Relaxed structures: F-43m GaAs(110) on R-3m LaCuO2(01-12)

5 cells of GaAs(110) on 5 of LaCuO2(01-12), with [1-1-2] along [20-2-1]; the film is strained by +4.4% and −1.6% in the plane and −1.1% along its normal. The learned potential PET-MAD placed the film on the substrate, for up to three pairs of terminations. DFT then relaxed up to 6 Å on each side of the interface, with the rest of the substrate held and the rest of the film rigid, and the same atoms of each slab alone.

The interface (60 As, 30 Cu, 60 Ga, 30 La and 60 O atoms), relaxed in r2SCAN+rVV10:
240
Lattice="3.8319 6.0539 0 -15.3276 6.0539 0 0 0 53.76" pbc="T T F"
O -11.492 4.649 6.629
O -7.66 4.649 6.629
O -3.828 4.649 6.629
O 0.004 4.649 6.629
O -11.492 10.703 6.629
La -13.408 5.849 7.113
La -9.576 5.849 7.113
La -5.744 5.849 7.113
La -1.912 5.849 7.113
La 1.919 5.849 7.113
Cu -3.825 2.964 7.205
Cu 0.007 2.964 7.205
Cu -11.489 9.018 7.205
Cu -7.657 9.018 7.205
Cu -3.825 9.018 7.205
O 0.005 1.242 7.709
O -11.491 7.296 7.709
O -7.659 7.296 7.709
O -3.827 7.296 7.709
O 0.005 7.296 7.709
O -13.407 5.856 9.463
O -9.575 5.856 9.463
O -5.743 5.856 9.463
O -1.911 5.856 9.463
O 1.921 5.856 9.463
La 0 1.182 10.107
Cu -9.576 4.185 10.133
Cu -5.744 4.185 10.133
Cu -1.912 4.185 10.133
Cu 1.92 4.185 10.133
La -11.495 7.236 10.107
La -7.663 7.236 10.107
La -3.831 7.236 10.107
La 0 7.236 10.107
Cu -9.576 10.239 10.133
O -5.747 2.508 10.778
O -1.915 2.508 10.778
O -13.411 8.562 10.778
O -9.579 8.562 10.778
O -5.747 8.562 10.778
O 0 1.064 12.541
O -11.496 7.118 12.541
O -7.664 7.118 12.541
O -3.832 7.118 12.541
O 0 7.118 12.541
La -5.748 2.416 13.198
La -1.916 2.416 13.198
Cu -11.496 5.443 13.198
Cu -7.664 5.443 13.198
Cu -3.832 5.443 13.198
Cu 0 5.443 13.198
La -13.412 8.47 13.198
La -9.58 8.47 13.198
La -5.748 8.47 13.198
Cu -11.496 11.497 13.198
O -7.664 3.768 13.856
O -3.832 3.768 13.856
O 0 3.768 13.856
O -11.496 9.822 13.856
O -7.664 9.822 13.856
O -5.748 2.276 15.63
O -1.916 2.276 15.63
O -13.412 8.33 15.63
O -9.58 8.33 15.63
O -5.748 8.33 15.63
La -7.664 3.628 16.287
La -3.832 3.628 16.287
La 0 3.628 16.287
Cu -13.412 6.655 16.287
Cu -9.58 6.655 16.287
Cu -5.748 6.655 16.287
Cu -1.916 6.655 16.287
Cu 1.916 6.656 16.287
La -11.496 9.682 16.287
La -7.664 9.682 16.287
O -9.58 4.981 16.945
O -5.748 4.981 16.945
O -1.916 4.981 16.945
O 1.916 4.981 16.945
O -9.58 11.034 16.945
O -7.671 3.443 18.744
O -3.833 3.537 18.699
O -0.022 3.466 18.719
O -11.464 9.56 18.718
O -7.673 9.581 18.721
Cu -3.822 1.848 19.238
La 1.91 4.814 19.349
Cu -7.667 7.894 19.306
Cu -0.027 1.802 19.391
La -5.758 4.799 19.401
La -9.581 4.858 19.365
La -1.92 4.872 19.369
Cu -3.854 7.83 19.433
Cu -11.46 7.897 19.366
La -9.57 10.938 19.403
O -7.653 6.213 19.931
O 0.011 6.242 19.868
O -0.035 0.116 20.042
O -11.464 6.235 20.038
O -3.848 6.143 20.098
O 1.768 4.902 21.791
O -9.549 5.014 21.846
O -1.827 4.99 21.813
O -9.494 10.777 21.847
O -5.884 4.633 21.91
Cu -5.654 9.274 22.049
Cu 1.76 3.131 22.064
O -5.617 7.505 22.075
La 0.054 6.468 22.225
O -13.495 7.422 22.232
Cu -1.747 3.261 22.277
La -7.586 6.323 22.29
La -0.047 0.077 22.404
La -11.509 6.319 22.417
La -3.911 6.045 22.503
O -1.784 1.54 22.657
Cu -5.943 3.013 22.735
Cu -9.416 9.191 22.652
O -2.081 7.354 23.498
O -9.322 7.622 23.584
As -4.539 3.578 25.139
As -13.099 8.244 25.143
As -7.854 10.563 25.114
As 0.629 5.799 25.215
As -6.276 7.003 25.196
Ga -8.493 8.146 25.227
Ga -1.393 7.282 25.287
Ga 0.272 3.485 25.714
Ga -6.541 4.708 25.797
Ga -13.466 5.941 25.823
As -8.318 3.93 27.236
Ga -3.434 4.111 27.229
Ga -10.437 5.173 27.152
Ga 1.831 6.414 27.236
As -2.847 6.501 27.169
As -9.826 7.563 27.206
Ga -5.035 7.579 27.226
Ga -11.927 8.791 27.243
As -1.401 2.748 27.277
As -11.391 11.217 27.276
As -4.788 3.423 29.192
Ga -0.028 3.396 29.233
Ga -6.941 4.601 29.215
Ga -13.819 5.804 29.232
As 0.531 5.81 29.224
As -6.356 7.008 29.215
Ga -1.575 7.071 29.192
As -13.246 8.218 29.231
Ga -8.486 8.215 29.18
As -7.873 10.622 29.191
As -1.372 2.777 31.184
As -8.27 3.987 31.184
Ga -3.489 4.001 31.184
Ga -10.386 5.212 31.184
As -2.905 6.409 31.184
Ga 1.876 6.422 31.184
As -9.802 7.62 31.184
Ga -5.021 7.633 31.184
Ga -11.919 8.844 31.184
As -11.335 11.252 31.184
As -4.821 3.382 33.16
Ga -0.04 3.395 33.16
Ga -6.937 4.606 33.16
Ga -13.835 5.817 33.16
As 0.544 5.803 33.16
As -6.354 7.014 33.16
Ga -1.573 7.028 33.16
As -13.251 8.225 33.16
Ga -8.47 8.239 33.16
As -7.886 10.647 33.16
As -1.372 2.777 35.136
As -8.27 3.987 35.136
Ga -3.489 4.001 35.136
Ga -10.386 5.212 35.136
As -2.905 6.409 35.136
Ga 1.876 6.422 35.136
As -9.802 7.62 35.136
Ga -5.021 7.633 35.136
Ga -11.919 8.844 35.136
As -11.335 11.252 35.136
As -4.821 3.382 37.113
Ga -0.04 3.395 37.113
Ga -6.937 4.606 37.113
Ga -13.835 5.817 37.113
As 0.544 5.803 37.113
As -6.354 7.014 37.113
Ga -1.573 7.028 37.113
As -13.251 8.225 37.113
Ga -8.47 8.239 37.113
As -7.886 10.647 37.113
As -1.372 2.777 39.089
As -8.27 3.987 39.089
Ga -3.489 4.001 39.089
Ga -10.386 5.212 39.089
As -2.905 6.409 39.089
Ga 1.876 6.422 39.089
As -9.802 7.62 39.089
Ga -5.021 7.633 39.089
Ga -11.919 8.844 39.089
As -11.335 11.252 39.089
As -4.821 3.382 41.065
Ga -0.04 3.395 41.066
Ga -6.937 4.606 41.066
Ga -13.835 5.817 41.066
As 0.544 5.803 41.065
As -6.354 7.014 41.065
Ga -1.573 7.028 41.066
As -13.251 8.225 41.065
Ga -8.47 8.239 41.066
As -7.886 10.647 41.065
Ga -3.48 4.008 43.026
Ga -10.377 5.219 43.026
Ga 1.885 6.429 43.026
Ga -5.013 7.64 43.026
Ga -11.91 8.851 43.026
As -1.354 2.787 43.053
As -8.251 3.998 43.053
As -2.887 6.419 43.053
As -9.784 7.63 43.053
As -11.317 11.262 43.053
As -4.836 3.381 45.007
As 0.529 5.802 45.007
As -6.369 7.013 45.007
As -13.266 8.224 45.007
As -7.901 10.645 45.007
Ga -0.055 3.393 45.095
Ga -6.953 4.604 45.095
Ga -13.85 5.815 45.095
Ga -1.588 7.026 45.095
Ga -8.486 8.236 45.095
Ga -3.119 4.172 46.529
Ga -10.016 5.383 46.529
Ga 2.246 6.594 46.529
Ga -4.651 7.805 46.529
Ga -11.549 9.015 46.529
As -1.233 2.836 47.2
As -8.131 4.047 47.2
As -2.766 6.468 47.2
As -9.664 7.679 47.2
As -11.196 11.311 47.2

The strained slab of F-43m GaAs(110) alone (60 As and 60 Ga atoms), relaxed in r2SCAN+rVV10:
120
Lattice="3.8319 6.0539 0 -15.3276 6.0539 0 0 0 35.84" pbc="T T F"
As -4.674 3.428 6.848
As -11.57 4.638 6.845
As 0.69 5.849 6.848
As -6.208 7.061 6.849
As -13.104 8.269 6.847
Ga 0.333 3.551 7.518
Ga -6.563 4.763 7.52
Ga -13.461 5.971 7.518
Ga -1.199 7.184 7.52
Ga -8.098 8.394 7.518
Ga -10.395 5.202 8.949
Ga 1.868 6.414 8.95
As -1.383 2.767 9.039
As -8.28 3.978 9.04
Ga -3.497 3.993 8.951
As -2.916 6.399 9.041
As -9.814 7.609 9.04
Ga -5.03 7.625 8.95
Ga -11.928 8.835 8.95
As -11.346 11.241 9.04
As -4.802 3.395 10.992
Ga -0.033 3.406 11.019
Ga -6.93 4.616 11.02
Ga -13.828 5.826 11.019
As 0.563 5.817 10.99
As -6.336 7.028 10.991
Ga -1.565 7.038 11.02
As -13.233 8.238 10.992
Ga -8.464 8.248 11.018
As -7.868 10.659 10.991
As -1.38 2.787 12.98
As -8.277 3.998 12.98
Ga -3.497 4.011 12.98
Ga -10.394 5.222 12.98
As -2.913 6.419 12.98
Ga 1.868 6.433 12.98
As -9.81 7.63 12.98
Ga -5.029 7.643 12.98
Ga -11.927 8.854 12.98
As -11.343 11.262 12.98
As -4.829 3.392 14.956
Ga -0.048 3.405 14.956
Ga -6.945 4.616 14.956
Ga -13.843 5.827 14.956
As 0.536 5.814 14.956
As -6.361 7.024 14.956
Ga -1.581 7.038 14.956
As -13.259 8.235 14.956
Ga -8.478 8.249 14.956
As -7.894 10.657 14.956
As -1.38 2.787 16.932
As -8.277 3.998 16.932
Ga -3.497 4.011 16.932
Ga -10.394 5.222 16.932
As -2.913 6.419 16.932
Ga 1.868 6.433 16.932
As -9.81 7.63 16.932
Ga -5.029 7.643 16.932
Ga -11.927 8.854 16.932
As -11.343 11.262 16.932
As -4.829 3.392 18.909
Ga -0.048 3.405 18.909
Ga -6.945 4.616 18.909
Ga -13.843 5.827 18.909
As 0.536 5.814 18.909
As -6.361 7.024 18.909
Ga -1.581 7.038 18.909
As -13.259 8.235 18.909
Ga -8.478 8.249 18.909
As -7.894 10.657 18.909
As -1.38 2.787 20.885
As -8.277 3.998 20.885
Ga -3.497 4.011 20.885
Ga -10.394 5.222 20.885
As -2.913 6.419 20.885
Ga 1.868 6.433 20.885
As -9.81 7.63 20.885
Ga -5.029 7.643 20.885
Ga -11.927 8.854 20.885
As -11.343 11.262 20.885
As -4.829 3.392 22.861
Ga -0.048 3.405 22.861
Ga -6.945 4.616 22.861
Ga -13.843 5.827 22.861
As 0.536 5.814 22.861
As -6.361 7.024 22.861
Ga -1.581 7.038 22.861
As -13.259 8.235 22.861
Ga -8.478 8.249 22.861
As -7.894 10.657 22.861
As -1.362 2.797 24.849
As -8.259 4.008 24.849
Ga -3.488 4.018 24.822
Ga -10.385 5.229 24.822
As -2.894 6.429 24.849
Ga 1.877 6.44 24.822
As -9.792 7.64 24.849
Ga -5.021 7.651 24.822
Ga -11.918 8.861 24.822
As -11.325 11.273 24.849
As -4.844 3.391 26.802
As 0.521 5.812 26.802
As -6.377 7.023 26.802
As -13.274 8.234 26.802
As -7.909 10.655 26.802
Ga -0.063 3.403 26.891
Ga -6.961 4.614 26.891
Ga -13.858 5.825 26.891
Ga -1.596 7.036 26.891
Ga -8.494 8.247 26.891
Ga -3.126 4.183 28.325
Ga -10.024 5.393 28.325
Ga 2.238 6.604 28.325
Ga -4.659 7.815 28.325
Ga -11.557 9.026 28.325
As -1.241 2.846 28.995
As -8.139 4.057 28.995
As -2.774 6.478 28.995
As -9.672 7.689 28.995
As -11.204 11.322 28.995
